Relaxed structures from a DFT study of an N vacancy near the interface of Si3N4 on the polar faces of Al0.25Ga0.75N

They can include metastable forms and reference structures, such as a clean host or a free molecule. Learned potentials proposed many of the starting structures, and made any amorphous part.

A periodic cell (Al40Ga110H42N291Si100, net moment 1 μB), relaxed in HSE06:
583
Lattice="11.0371 11.4701 0 -11.9201 11.4701 0 -0.3003 -0.2072 23.7841" pbc="T T T"
H -4.177 10.296 0.022
H 7.308 10.293 0.024
N 9.754 12.629 0.509
N -1.714 12.654 0.485
N -0.404 18.092 0.538
N 0.013 6.586 0.612
N -2.322 4.381 0.692
N -2.708 15.86 0.714
N 2.113 8.873 0.844
N -0.92 9.658 0.835
N -7.17 11.06 0.771
N 4.293 11.064 0.751
N -4.922 13.438 0.81
N 6.549 13.435 0.802
N -8.087 14.165 0.829
N 3.394 14.18 0.833
N 0.329 14.982 0.848
N -5.807 16.482 0.753
N 5.651 16.492 0.768
N -1.357 21.132 0.842
N 0.729 3.458 0.905
N 3.091 5.775 0.949
N -3.177 7.361 0.939
N -6.234 8.034 0.922
N 5.239 8.02 0.895
N -3.612 18.824 0.927
N 1.684 20.358 0.852
N -4.006 10.408 1.01
N 7.464 10.398 1.013
N -10.283 11.861 0.979
N 1.193 11.872 0.957
N 2.663 17.269 0.97
Al 9.245 10.941 1.339
Al -2.225 10.955 1.325
Ga 8.301 13.941 1.255
Ga -3.168 13.952 1.255
Ga -1.778 19.31 1.344
Al 0.394 1.627 1.41
Ga -0.547 4.83 1.432
Al 4.761 6.243 1.436
Ga 1.785 7.023 1.388
Ga -1.349 7.842 1.368
Al 0.835 10.174 1.421
Ga -5.38 11.731 1.425
Ga 6.09 11.727 1.412
Ga -8.556 12.344 1.443
Ga 2.92 12.357 1.427
Al -0.031 13.139 1.363
Ga -6.232 14.644 1.4
Ga 5.25 14.653 1.394
Ga -0.941 16.334 1.415
Ga 1.347 18.511 1.375
Al 0.397 21.637 1.439
Ga 2.571 4.064 1.465
Ga -3.647 5.562 1.455
Ga 6.982 8.608 1.541
Ga -7.578 9.318 1.503
Ga 3.894 9.315 1.477
Ga 2.148 15.557 1.467
Ga -4.067 17.026 1.451
Al 4.325 17.732 1.461
Ga -4.493 8.622 1.553
N -2.252 10.929 3.24
N 9.223 10.92 3.25
N 0.356 1.728 3.311
N -0.521 4.826 3.337
N -1.38 7.832 3.317
N 0.859 10.065 3.328
N -0.083 13.22 3.276
N -3.127 13.977 3.261
N 8.35 13.971 3.263
N -0.948 16.309 3.324
N -1.818 19.299 3.302
N 0.419 21.531 3.344
N 2.572 4.039 3.41
N -3.653 5.538 3.377
N 4.823 6.313 3.36
N 1.733 7.096 3.377
N 6.944 8.598 3.449
N -7.581 9.315 3.428
N 3.895 9.309 3.405
N -5.393 11.667 3.374
N 6.082 11.663 3.363
N -8.425 12.414 3.39
N 3.052 12.418 3.375
N -6.261 14.782 3.356
N 5.222 14.786 3.354
N 2.137 15.519 3.411
N -4.092 17.005 3.371
N 4.387 17.794 3.38
N 1.292 18.575 3.374
N -4.531 8.608 3.461
Al 3.041 5.813 3.923
Ga -0.933 9.641 3.937
Ga -10.228 11.898 3.936
Ga 1.246 11.908 3.91
Ga -1.821 12.704 3.945
Ga -4.922 13.475 3.931
Ga 6.553 13.472 3.924
Al 2.601 17.294 3.923
Ga -1.374 21.104 3.941
Ga 0.802 3.502 3.98
Ga -2.284 4.272 3.967
Ga -0.035 6.593 4.001
Ga -3.154 7.334 3.989
Al -6.263 8.074 4.022
Al 5.211 8.064 4.004
Al 2.138 8.842 3.991
Ga -4.026 10.429 3.976
Ga 7.446 10.421 3.967
Ga -7.132 11.136 4.043
Ga 4.342 11.132 4.023
Ga 9.649 12.695 3.959
Ga -8.017 14.214 3.995
Ga 3.465 14.218 3.984
Ga 0.367 14.983 3.971
Ga -2.713 15.747 3.956
Al -5.832 16.516 3.972
Al 5.646 16.519 3.979
Ga -0.471 18.072 4.001
Ga -3.59 18.801 3.979
Al 1.7 20.313 4.006
N 2.999 5.834 5.847
N 2.558 17.312 5.85
N -1.383 1.222 5.906
N 0.777 3.538 5.931
N -2.23 4.295 5.912
N -0.033 6.553 5.947
N -3.147 7.358 5.922
N -6.287 8.129 5.9
N 5.19 8.121 5.883
N -9.312 8.848 5.905
N 2.163 8.846 5.892
N -0.947 9.65 5.884
N 7.421 10.45 5.917
N -4.059 10.455 5.926
N -10.221 11.924 5.906
N 1.251 11.929 5.882
N -1.826 12.695 5.895
N -4.935 13.426 5.904
N 6.545 13.425 5.896
N -8.025 14.215 5.936
N 3.454 14.219 5.924
N 0.334 15.013 5.922
N -2.668 15.767 5.904
N -5.814 16.507 5.857
N 5.665 16.511 5.862
N -0.471 18.027 5.948
N -3.585 18.825 5.913
N -1.383 21.117 5.889
N -7.109 11.128 5.993
N 4.368 11.125 5.973
Ga -2.719 2.494 6.516
Ga 2.57 4.045 6.53
Al -0.495 4.795 6.528
Ga -3.607 5.556 6.502
Ga -6.706 6.319 6.517
Ga 4.772 6.313 6.512
Al 1.723 7.087 6.486
Ga -1.368 7.871 6.532
Ga -4.504 8.645 6.511
Ga 6.974 8.639 6.496
Al -7.584 9.364 6.531
Al 3.895 9.36 6.51
Ga 0.83 10.145 6.537
Ga -2.271 10.916 6.545
Ga 9.21 10.911 6.544
Al -5.374 11.683 6.539
Al 6.105 11.681 6.52
Ga 3.011 12.433 6.549
Ga -3.161 13.967 6.515
Ga -6.253 14.726 6.54
Ga 5.226 14.726 6.528
Ga 2.128 15.521 6.519
Al -0.938 16.27 6.525
Ga -4.049 17.023 6.497
Al 1.282 18.562 6.495
Ga -1.807 19.34 6.535
Ga 0.387 1.732 6.565
Ga -10.645 10.141 6.556
Ga -8.465 12.433 6.577
Ga -0.059 13.207 6.55
N -0.484 4.79 8.421
N -3.652 5.56 8.436
N 1.726 7.093 8.374
N 6.947 8.629 8.438
N -7.558 9.335 8.421
N 3.924 9.332 8.398
N -5.387 11.694 8.444
N 6.097 11.693 8.422
N -0.933 16.266 8.419
N -4.098 17.025 8.432
N 1.284 18.57 8.383
N 0.421 1.705 8.533
N -2.72 2.506 8.454
N 2.613 4.009 8.49
N -6.653 6.321 8.475
N 4.824 6.313 8.469
N -1.376 7.914 8.469
N -4.534 8.633 8.454
N -10.631 10.194 8.526
N 0.84 10.196 8.505
N -2.274 10.921 8.494
N 9.214 10.918 8.492
N -8.496 12.478 8.539
N 2.98 12.479 8.507
N -0.032 13.179 8.516
N -3.17 13.977 8.456
N -6.293 14.758 8.498
N 5.189 14.761 8.484
N 2.167 15.484 8.477
N -1.814 19.384 8.473
Ga -2.278 4.316 9.025
Al -5.373 5.04 9.047
Ga -0.042 6.606 9.016
Ga -3.165 7.366 9.018
Al -6.257 8.096 9.031
Al 5.224 8.088 9.01
Ga 4.31 11.142 9.039
Ga -2.725 15.784 9.028
Ga -0.481 18.077 9.026
Ga -3.606 18.832 9.006
Ga -1.387 1.24 9.104
Ga 0.848 3.519 9.14
Ga 3.021 5.816 9.093
Ga -9.326 8.86 9.116
Ga 2.151 8.861 9.081
Ga -4.057 10.417 9.092
Ga 7.428 10.415 9.068
Ga -7.169 11.139 9.077
Al 1.272 11.935 9.141
Ga -1.838 12.713 9.105
Ga -4.944 13.477 9.103
Ga 6.539 13.477 9.08
Al -8.023 14.235 9.122
Al 3.454 14.235 9.091
Ga 0.398 14.993 9.124
Al -5.817 16.506 9.055
Ga 2.578 17.291 9.089
Ga -0.926 9.698 9.179
Al -10.202 11.927 9.175
Ga -1.36 21.166 9.19
N -2.278 4.328 10.946
N -5.351 5.014 10.938
N -0.026 6.652 10.936
N -3.134 7.394 10.925
N -6.269 8.096 10.918
N 5.216 8.085 10.893
N -0.462 18.122 10.948
N -3.574 18.859 10.912
N -1.403 1.308 11.044
N 2.961 5.85 11.042
N 2.173 8.821 11.039
N 7.435 10.427 11.027
N -7.218 11.058 11.018
N 4.267 11.064 10.974
N -1.86 12.78 11.047
N 6.599 13.469 11.048
N 3.459 14.25 10.989
N -8.019 14.251 11.027
N -2.73 15.794 10.951
N -5.797 16.48 10.95
N 2.52 17.326 11.033
N 0.828 3.51 11.14
N -9.304 8.814 11.083
N -4.059 10.426 11.057
N -10.236 11.931 11.094
N 1.238 11.947 11.051
N -4.89 13.467 11.075
N 0.372 14.982 11.119
N -0.936 9.766 11.192
N -1.362 21.233 11.206
Ga -0.505 4.878 11.523
Ga 6.988 8.61 11.53
Al 3.927 9.28 11.541
Ga -0.959 16.348 11.524
Al -2.685 2.592 11.56
Ga -3.616 5.63 11.573
Ga -6.699 6.283 11.551
Ga 4.777 6.278 11.559
Al 1.659 7.091 11.645
Ga -1.378 7.911 11.607
Ga -4.497 8.605 11.565
Al -7.556 9.273 11.604
Ga -5.464 11.656 11.608
Ga 6.025 11.654 11.559
Al -0.092 13.193 11.628
Al -3.14 14.063 11.582
Ga 5.225 14.715 11.611
Ga -4.062 17.104 11.576
Ga -1.824 19.38 11.6
Al 0.356 1.721 11.653
Ga -2.356 11.044 11.75
Ga 9.137 11.04 11.74
Ga -8.452 12.447 11.723
Ga 3.027 12.447 11.681
Ga -6.255 14.718 11.657
Al 1.221 18.551 11.681
Ga 2.608 4.076 11.821
Ga 0.928 10.146 11.803
Ga 2.158 15.54 11.769
Ga -10.537 10.129 11.871
H 0.251 1.526 13.235
H -0.212 12.99 13.206
H -8.249 12.609 13.303
H 3.237 12.598 13.257
N -2.503 2.962 13.361
N -6.471 6.118 13.445
N -4.499 8.279 13.45
N 6.983 8.31 13.414
N -5.835 11.547 13.444
N 5.677 11.542 13.393
N -2.991 14.441 13.388
N -1.145 16.694 13.446
N -0.663 5.215 13.452
N -3.393 5.773 13.486
N 5.001 6.131 13.465
N 1.375 7.211 13.508
N -1.485 7.819 13.504
N 4.055 8.748 13.467
N -3.861 17.261 13.489
N -1.944 19.304 13.493
N -7.425 8.7 13.554
N 2.49 15.786 13.644
N 0.929 18.646 13.554
N 2.957 4.316 13.711
N 1.524 9.921 13.709
N 5.13 14.645 13.719
N -9.901 9.855 13.821
N -2.915 11.513 13.802
N 8.614 11.501 13.772
N -6.352 14.652 13.786
H -0.001 4.548 13.875
Si -2.309 4.578 13.913
H -7.224 9.632 13.947
H 4.272 9.679 13.855
H 6.095 14.926 13.925
H -0.483 16.028 13.874
Si -2.784 16.063 13.93
Si -3.083 7.413 14.003
Si -5.993 7.625 14.036
Si 5.486 7.661 13.982
H -5.378 14.901 13.985
Si -3.539 18.901 13.996
Si -0.204 6.852 14.123
Si -0.68 18.329 14.121
Si 2.353 8.45 14.195
Si 4.089 16.148 14.208
H 0.5 2.68 14.329
H 9.343 11.004 14.334
H -0.011 14.158 14.297
Si -7.37 16.173 14.283
Si 1.931 19.832 14.313
H -2.171 11.027 14.362
Si 6.99 11.232 14.436
Si 5.213 12.88 14.421
Si -4.528 11.225 14.493
Si -6.303 12.865 14.496
Si 8.439 13.218 14.544
Si -3.087 13.227 14.575
N 0.579 3.422 15.033
Si 0.835 10.692 15.003
N 0.087 14.907 14.991
Si -10.558 10.631 15.126
N 6.856 12.894 15.119
Si 1.706 15.424 15.108
Si 2.189 3.957 15.185
N -4.655 12.884 15.185
N 1.056 12.351 15.333
N -10.362 12.301 15.417
N -0.857 10.716 15.48
N -1.229 22.149 15.528
N -2.27 4.321 15.577
N -2.735 15.819 15.598
N -5.793 7.662 15.748
N 5.688 7.709 15.687
N -3.012 7.851 15.712
N 6.654 10.241 15.75
N 4.253 12.059 15.719
N 2.901 14.274 15.69
N -3.482 19.331 15.707
N -1.354 1.85 15.752
N 2.778 8.227 15.848
N -4.897 10.178 15.764
N -7.257 11.979 15.798
N -1.835 13.35 15.782
N -8.537 14.281 15.795
N -0.373 6.775 15.888
N 4.238 16.349 15.939
N -0.874 18.258 15.874
Si -0.855 3.47 16.015
N -8.677 8.056 15.999
Si -1.318 14.97 16.022
N -7.234 16.385 16.047
Si -0.551 12.323 16.135
Si 2.57 12.709 16.095
Si -0.076 0.826 16.15
H -2.441 5.11 16.183
Si -8.882 12.707 16.198
H -2.92 16.594 16.219
N 1.478 16.765 16.242
N 1.948 5.291 16.318
Si -4.443 8.591 16.28
Si 7.027 8.637 16.264
Si 4.325 8.071 16.553
N 1.237 10.114 16.608
Si -1.666 7.57 16.742
Si -7.112 7.94 16.735
Si 5.346 10.989 16.696
N -10.201 10.023 16.759
Si -6.211 10.858 16.758
Si 4.067 14.858 16.829
Si -2.17 19.031 16.769
H 5.979 13.622 16.898
H -5.559 13.571 16.964
Si -7.411 14.893 16.96
Si 2.968 16.899 17.046
Si 0.025 17.244 17.007
Si 0.476 5.732 17.067
Si -0.391 10.213 17.082
Si -0.821 21.669 17.146
Si 3.427 5.498 17.158
Si 2.558 9.401 17.235
N 4.284 9.718 17.157
Si -8.974 9.162 17.448
N -7.24 9.581 17.366
N -0.46 4.194 17.483
N -0.848 15.696 17.47
N -6.273 13.833 17.649
N 5.248 13.898 17.558
H -4.702 6.171 17.655
H -5.148 17.389 17.725
N -1.125 8.894 17.761
N -0.593 11.774 17.839
N -9.339 12.901 17.835
N 2.155 12.859 17.754
N -1.646 20.381 17.779
N -0.141 0.322 17.863
N -2.081 6.439 17.948
N 3.899 6.983 17.85
N 3.587 18.198 17.948
N -4.384 8.762 17.997
N 7.061 8.831 17.977
N -5.056 11.552 18.009
N 6.452 11.67 18.005
N 3.023 15.508 18.047
N -2.6 17.887 17.973
N 3.467 4.117 18.192
H 1.613 12.112 18.161
H -9.915 12.17 18.228
H 8.251 13.472 18.446
H -3.035 13.587 18.398
N 0.113 18.239 18.439
Si -3.584 6.022 18.599
N 0.632 6.623 18.574
Si -4.076 10.337 18.728
Si 7.397 10.414 18.706
Si -4.066 17.372 18.721
Si -1.603 3.852 18.824
Si 2.198 14.231 18.782
N 2.371 9.149 18.945
Si -9.278 14.262 18.88
Si -1.784 15.337 18.935
N -1.922 2.163 18.957
N -3.291 4.4 19.037
Si -5.997 12.649 18.985
Si 5.504 12.832 18.974
N -2.219 13.65 19.003
N -9.367 8.833 19.184
Si -1.402 17.978 19.229
Si -1.114 0.688 19.279
Si -0.941 6.455 19.262
Si 3.388 7.748 19.318
N 9.001 10.679 19.337
Si -1.523 12.115 19.291
N -3.468 15.846 19.271
N -2.456 10.622 19.355
Si 6.463 8.203 19.522
Si -1.298 9.246 19.468
Si -1.827 20.757 19.48
Si -4.97 8.125 19.564
Si 3.805 17.775 19.663
N 1.183 2.921 19.844
N -6.978 11.365 19.781
N 4.568 11.54 19.77
N 0.809 14.516 19.811
Si 1.123 18.737 19.781
N -0.965 16.468 19.947
N -0.858 4.869 19.972
N 4.824 8.329 19.987
N -8.134 13.777 20.049
N 3.3 13.845 20.01
N -6.117 16.026 19.961
N 4.94 16.419 20.032
Si 1.63 6.478 20.114
N -3.969 6.856 20.087
N -6.581 7.935 20.111
N 2.1 17.346 20.121
N -4.534 18.36 20.108
N -1.54 7.748 20.209
N -4.827 9.754 20.163
N 6.704 9.835 20.163
N 5.91 14.004 20.22
N -2.082 19.24 20.173
Si -4.435 4.107 20.257
Si 1.799 10.119 20.288
N 1.704 11.841 20.307
N -5.44 13.717 20.262
N 0.088 9.818 20.363
Si -9.763 10.03 20.431
N -9.791 11.75 20.373
Si -4.616 15.252 20.377
N -0.473 21.328 20.431
Si 0.732 4.452 20.53
Si 0.688 16.143 20.483
Si -6.703 9.723 20.648
Si 4.866 9.977 20.608
Si -8.164 12.181 20.646
Si 3.325 12.27 20.64
Si 4.413 14.882 20.619
Si -6.911 14.697 20.668
Si 1.101 1.527 20.942
H -0.276 10.582 20.946
Si 0.689 13.082 20.899
N -0.517 0.892 21.023
N -0.906 12.36 21.012
H -0.84 22.132 20.952
Si -2.785 7.363 21.33
Si -3.29 18.839 21.318
H -0.328 19.69 21.346
H 0.415 8.099 21.38
N 3.166 9.98 21.445
N 0.222 18.834 21.398
N 0.743 7.149 21.546
N -8.339 9.855 21.528
Si -4.211 10.079 21.765
Si 7.274 10.104 21.777
N -4.151 4.335 22.008
N -3.523 11.723 22.034
N 7.926 11.736 22.05
N -4.479 15.585 22.104
N -3.289 8.725 22.182
N 8.162 8.728 22.2
N -5.945 10.141 22.243
N 5.548 10.243 22.239
N 0.334 16.305 22.199
N -2.402 17.482 22.219
N 0.579 4.703 22.261
N -1.989 6.02 22.277
H 5.616 6.011 22.255
N -7.855 12.38 22.325
N 3.63 12.444 22.321
N -7.35 15.057 22.282
N 4.053 15.148 22.281
Si -1.689 1.208 22.405
N 1.644 2.243 22.428
N -1.432 2.957 22.43
H -6.01 6.161 22.411
H -4.321 12.271 22.371
H 7.12 12.275 22.38
Si -2.078 12.691 22.389
N 1.237 13.777 22.388
N -1.763 14.475 22.396
Si -0.63 17.706 22.493
Si -0.247 6.162 22.607
Si -2.556 4.372 22.699
Si -2.903 15.833 22.732
Si -7.427 10.801 22.804
Si 4.039 10.855 22.784
Si -6.067 16.124 22.791
Si 5.318 16.236 22.796
Si -8.505 13.85 22.892
Si 2.981 13.903 22.894
Si -0.049 14.817 22.908
Si 0.302 3.232 22.98
H 1.87 8.644 23.608
H -1.28 9.421 23.598
H 1.451 20.145 23.616
H -1.701 20.913 23.604
H -3.519 7.309 23.712
H -6.503 7.877 23.687
H 4.975 7.866 23.661
H -3.959 18.781 23.702
